Relaxed surfaces of MgCa4Te5 (R-3m)

Miller indices refer to the conventional cell with roughly a = 4.4 Å, c = 55.0 Å. A slab's termination, or an adsorbate's site, needn't be the most stable one. Unless it was free, the lattice is the bulk crystal's, which may come from another functional.

A (01-12) slab (12 Ca, 3 Mg and 15 Te atoms), relaxed in r2SCAN+rVV10 with the first 14 atoms held:
30
Lattice="4.4061 0 0 0 18.5304 0 0 0 28.652" pbc="T T F"
Ca 2.203 10.403 12.061
Ca 0 2.775 12.288
Ca 2.203 14.184 12.585
Ca 0 6.555 12.812
Te 2.203 0.734 13.289
Te 0 12.12 13.583
Te 2.203 8.218 14.326
Mg 0 17.483 14.326
Te 0 4.315 15.069
Te 2.203 15.701 15.363
Ca 0 9.88 15.84
Ca 2.203 2.251 16.067
Ca 0 13.66 16.364
Ca 2.203 6.032 16.591
Te 0 5.305 7.686
Ca 2.203 3.328 8.616
Ca 2.203 6.983 9.088
Te 0 1.138 9.54
Te 0 8.854 10.496
Mg 2.203 18.102 10.727
Te 2.203 4.823 11.428
Te 0 16.131 11.539
Te 0 0.304 17.113
Te 2.203 11.613 17.224
Mg 2.203 16.864 17.925
Te 0 7.581 18.156
Te 0 15.298 19.112
Ca 2.203 9.452 19.564
Ca 2.203 13.107 20.036
Te 0 11.13 20.966

A (1 1 -2 30) slab (32 Ca, 8 Mg and 40 Te atoms), relaxed in r2SCAN+rVV10:
80
Lattice="7.6315 0 0 2.5438 28.6747 0 0 0 25.2188" pbc="T T F"
Te 7.662 24.522 7.365
Te 2.806 1.734 7.523
Te 2.216 18.632 7.492
Te 7.469 12.692 7.615
Ca 8.904 21.627 7.722
Ca 6.584 27.449 7.663
Te 5.135 7.442 7.834
Ca 8.62 15.649 7.803
Ca 3.804 4.625 8.027
Mg 6.184 10.16 8.304
Te 3.821 22.68 8.89
Ca 4.771 19.643 9.022
Ca 2.443 25.533 9.016
Te 9.044 28.563 8.974
Te 6.183 16.853 9.072
Ca 0.286 2.661 9.166
Te 3.713 11.047 9.159
Ca 5.122 13.849 9.247
Te 1.285 5.696 9.273
Mg 2.864 8.229 9.413
Ca 6.36 23.95 10.197
Te 7.476 21.005 10.348
Te 5.074 26.856 10.302
Ca 3.882 1.154 10.408
Mg 6.346 6.699 10.394
Ca 8.804 18.164 10.426
Te 7.712 9.354 10.517
Ca 1.198 12.3 10.457
Te 2.507 15.205 10.473
Te 5.265 3.958 10.62
Ca 2.515 22.198 11.76
Te 8.897 25.104 11.847
Ca 2.525 28.053 11.849
Mg 2.447 4.99 11.897
Te 3.756 19.293 11.904
Te 1.342 2.23 12.028
Te 3.856 7.658 11.984
Ca 5.096 10.568 11.996
Ca 5.101 16.423 11.987
Te 6.352 13.491 12.08
Te 5.095 23.45 13.139
Te 5.048 0.607 13.234
Te 7.561 6.036 13.191
Ca 6.346 20.517 13.232
Ca 6.351 26.372 13.223
Mg 6.456 3.275 13.322
Te 7.691 17.648 13.314
Ca 1.291 8.888 13.37
Te 2.55 11.836 13.372
Ca 8.933 14.743 13.459
Te 3.639 4.307 14.599
Te 8.94 21.735 14.745
Te 3.735 27.587 14.702
Mg 2.557 1.566 14.824
Ca 5.021 7.111 14.81
Ca 2.644 18.776 14.792
Ca 2.618 24.64 14.762
Te 6.373 10.084 14.917
Te 3.972 15.935 14.871
Ca 5.087 12.99 15.022
Mg 6.039 0.036 15.806
Te 7.618 2.569 15.946
Ca 6.325 23.091 15.972
Ca 0.986 5.604 16.053
Te 5.265 20.087 16.147
Te 7.734 25.894 16.06
Te 2.404 8.377 16.244
Ca 1.373 11.407 16.203
Ca 6.676 17.297 16.196
Te 7.626 14.261 16.328
Mg 5.263 26.78 16.915
Ca 5.1 3.641 17.192
Te 3.769 0.823 17.385
Ca 2.827 21.291 17.416
Ca 2.543 15.314 17.497
Ca 4.863 9.491 17.556
Te 3.978 24.248 17.604
Te 6.097 6.532 17.696
Te 9.231 18.309 17.727
Te 3.785 12.418 17.853

A (10-14) slab (12 Ca, 3 Mg and 15 Te atoms), relaxed in r2SCAN+rVV10:
30
Lattice="4.4061 0 0 0 19.0471 0 0 0 26.4104" pbc="T T F"
Te 0 15.292 7.803
Te 0 3.35 8.024
Ca 2.203 5.44 8.704
Ca 2.203 13.746 9.207
Te 0 7.623 9.383
Ca 2.203 1.909 9.606
Mg 0 16.717 10.045
Ca 2.203 9.612 10.324
Te 0 11.839 10.84
Te 0 0.212 11.3
Te 2.203 15.733 11.62
Te 2.203 4.329 11.69
Ca 0 6.461 12.356
Ca 0 14.16 13.127
Te 2.203 8.504 13.205
Mg 2.203 18.028 13.205
Ca 0 2.849 13.283
Ca 0 10.548 14.054
Te 2.203 12.679 14.721
Te 2.203 1.276 14.79
Te 0 16.797 15.11
Te 0 5.169 15.57
Ca 2.203 7.397 16.086
Mg 0 0.291 16.366
Ca 2.203 15.1 16.804
Te 0 9.386 17.027
Ca 2.203 3.262 17.203
Ca 2.203 11.569 17.706
Te 0 13.658 18.387
Te 0 1.717 18.608

A (0 1 -1 11) slab (32 Ca, 8 Mg and 40 Te atoms), relaxed in r2SCAN+rVV10 with the first 26 atoms held:
80
Lattice="8.8121 0 0 2.203 23.0794 0 0 0 27.1587" pbc="T T F"
Te 4.406 6.567 11.411
Te 8.812 6.567 11.411
Ca 2.203 13.347 11.781
Ca 6.609 13.347 11.781
Te 2.203 10.331 12.68
Te 6.609 10.331 12.68
Ca 2.203 7.314 13.579
Ca 6.609 7.314 13.579
Te 4.406 14.095 13.95
Te 8.812 14.095 13.95
Ca 2.203 16.383 14.095
Ca 6.609 16.383 14.095
Te 4.406 18.652 14.226
Te 8.812 18.652 14.226
Mg 2.203 20.714 14.198
Mg 6.609 20.714 14.198
Te 4.406 22.775 14.17
Te 8.812 22.775 14.17
Ca 4.406 1.965 14.3
Ca 8.812 1.965 14.3
Te 2.203 4.254 14.445
Te 6.609 4.254 14.445
Ca 4.406 11.034 14.816
Ca 8.812 11.034 14.816
Te 4.406 8.017 15.715
Te 8.812 8.017 15.715
Ca 6.608 11.628 7.9
Te 4.406 18.675 7.886
Te 8.811 18.68 7.886
Te 2.202 0.099 8.112
Te 6.608 0.116 8.102
Te 2.203 4.118 8.064
Te 6.609 4.2 8.063
Ca 2.205 20.851 8.113
Ca 6.606 20.852 8.113
Ca 4.328 6.442 8.31
Ca 8.89 6.442 8.31
Te 2.203 8.722 8.284
Te 6.609 8.732 8.312
Mg 4.418 2.135 8.403
Mg 8.797 2.135 8.403
Ca 4.402 15.866 8.959
Ca 8.815 15.869 8.958
Te 4.378 12.807 9.466
Te 8.839 12.809 9.464
Ca 4.315 9.589 10.432
Ca 8.902 9.589 10.432
Te 2.203 16.436 10.968
Te 6.609 16.449 10.965
Ca 4.408 18.816 11.047
Ca 8.809 18.815 11.048
Mg 4.405 23.029 11.052
Mg 8.812 23.031 11.053
Te 4.412 1.981 11.223
Te 8.807 1.98 11.223
Te 2.201 20.988 11.243
Te 6.61 20.992 11.243
Ca 2.203 4.257 11.281
Ca 6.609 4.273 11.252
Ca 4.531 4.997 16.834
Ca 8.689 4.998 16.834
Mg 4.406 18.406 17.025
Mg 8.811 18.403 17.023
Te 2.203 11.724 17.106
Te 6.609 11.755 17.091
Ca 4.407 14.071 17.079
Ca 8.81 14.072 17.079
Ca 4.406 22.626 17.183
Te 2.204 16.341 17.307
Te 6.608 16.346 17.307
Te 2.195 20.391 17.283
Te 6.618 20.393 17.282
Ca 8.813 22.675 17.265
Te 4.408 1.775 17.592
Te 8.811 1.775 17.592
Ca 2.203 8.626 17.679
Ca 6.609 8.645 17.711
Te 2.205 5.837 18.822
Te 6.61 5.941 18.867
Ca 2.203 2.963 19.208

A (01-18) slab (32 Ca, 8 Mg and 40 Te atoms), relaxed in r2SCAN+rVV10:
80
Lattice="8.8121 0 0 0 20.9868 0 0 0 29.0547" pbc="T T F"
Ca 0.093 17.154 7.878
Ca 6.585 0.316 8.609
Te 4.423 14.377 8.764
Te 8.809 14.36 8.787
Ca 2.283 12.211 9.215
Ca 6.54 12.192 9.216
Te 6.57 18.434 9.246
Te 4.406 9.905 9.328
Te 0.007 9.979 9.304
Te 2.246 18.486 9.281
Te 4.4 6.033 9.836
Te 8.809 6.053 9.844
Te 0.021 1.619 9.965
Te 4.362 1.61 10.001
Mg 2.186 8.084 9.96
Mg 6.628 8.087 9.951
Ca 2.194 3.851 10.107
Ca 6.604 3.888 10.234
Ca 2.302 15.62 10.714
Ca 6.529 15.544 10.758
Ca 0.079 19.456 11.298
Ca 4.322 19.467 11.32
Te 2.206 12.748 12.288
Te 6.61 12.737 12.305
Ca 0.004 10.485 12.461
Ca 4.405 10.478 12.5
Te 8.811 16.627 12.737
Mg 0.009 6.16 12.83
Mg 4.394 6.152 12.791
Te 2.201 8.225 12.786
Te 6.613 8.223 12.775
Te 4.412 16.663 12.793
Ca 4.416 1.847 13.187
Ca 8.797 1.841 13.166
Te 2.194 4.129 13.174
Te 6.614 4.151 13.251
Te 6.608 20.546 13.325
Te 2.198 20.577 13.385
Ca 4.383 13.847 14.303
Ca 0.021 13.858 14.282
Ca 2.182 17.651 14.773
Ca 6.632 17.662 14.751
Te 0.005 10.932 15.67
Te 4.407 10.963 15.73
Te 4.401 6.371 15.804
Te 0.009 6.393 15.881
Ca 2.219 8.681 15.889
Ca 6.599 8.675 15.867
Mg 2.194 4.363 16.225
Te 0.002 2.297 16.269
Te 4.402 2.3 16.28
Mg 6.621 4.371 16.264
Te 6.603 14.847 16.261
Te 2.204 14.883 16.317
Ca 2.199 0.037 16.594
Ca 6.61 0.045 16.554
Te 4.406 18.773 16.75
Te 8.809 18.761 16.766
Ca 6.693 12.042 17.735
Ca 2.124 12.054 17.756
Ca 8.713 15.889 18.34
Ca 4.486 15.966 18.297
Ca 4.411 6.635 18.82
Ca 0.009 6.671 18.947
Mg 0.017 2.439 19.094
Mg 4.388 2.436 19.104
Te 2.183 8.903 19.09
Te 6.653 8.912 19.054
Te 2.206 4.469 19.21
Te 6.615 4.489 19.219
Te 6.61 0.617 19.726
Te 2.196 0.543 19.751
Te 8.769 13.023 19.774
Te 4.445 13.075 19.809
Ca 4.475 19.318 19.839
Ca 8.732 19.299 19.84
Te 2.206 17.149 20.268
Te 6.593 17.132 20.291
Ca 4.43 10.207 20.445
Ca 2.11 14.356 21.176
